Relaxed structures: Ce3Pt4Ge2Si2

Hydrostatic pressure was applied to Ce3Pt4Ge2Si2. The atoms and the lattice relaxed at each pressure.

Ce3Pt4Ge2Si2 (Immm), at 1.5 GPa, spin-polarized, relaxed in PBEsol:
{"group": "Immm", "cell": {"a": 3.961, "b": 4.178, "c": 25.035}, "sites": [["Ce", "2a", 0, 0, 0], ["Ce", "4j", 0, 0.5, 0.1457], ["Ge", "4i", 0, 0, 0.4511], ["Pt", "4i", 0, 0, 0.2499], ["Pt", "4j", 0, 0.5, 0.3994], ["Si", "4j", 0, 0.5, 0.3049]]}

Ce3Pt4Ge2Si2 (Immm), at 3 GPa, spin-polarized, relaxed in PBEsol:
{"group": "Immm", "cell": {"a": 3.936, "b": 4.166, "c": 24.994}, "sites": [["Ce", "2a", 0, 0, 0], ["Ce", "4j", 0, 0.5, 0.1455], ["Ge", "4i", 0, 0, 0.4513], ["Pt", "4i", 0, 0, 0.2502], ["Pt", "4j", 0, 0.5, 0.3995], ["Si", "4j", 0, 0.5, 0.3051]]}

Ce3Pt4Ge2Si2 (Immm), at 4.5 GPa, spin-polarized, relaxed in PBEsol:
{"group": "Immm", "cell": {"a": 3.913, "b": 4.154, "c": 24.953}, "sites": [["Ce", "2a", 0, 0, 0], ["Ce", "4j", 0, 0.5, 0.1454], ["Ge", "4i", 0, 0, 0.4514], ["Pt", "4i", 0, 0, 0.2504], ["Pt", "4j", 0, 0.5, 0.3997], ["Si", "4j", 0, 0.5, 0.3053]]}

Ce3Pt4Ge2Si2 (Immm), at 6 GPa, spin-polarized, relaxed in PBEsol:
{"group": "Immm", "cell": {"a": 3.891, "b": 4.144, "c": 24.914}, "sites": [["Ce", "2a", 0, 0, 0], ["Ce", "4j", 0, 0.5, 0.1452], ["Ge", "4i", 0, 0, 0.4515], ["Pt", "4i", 0, 0, 0.2506], ["Pt", "4j", 0, 0.5, 0.3998], ["Si", "4j", 0, 0.5, 0.3055]]}
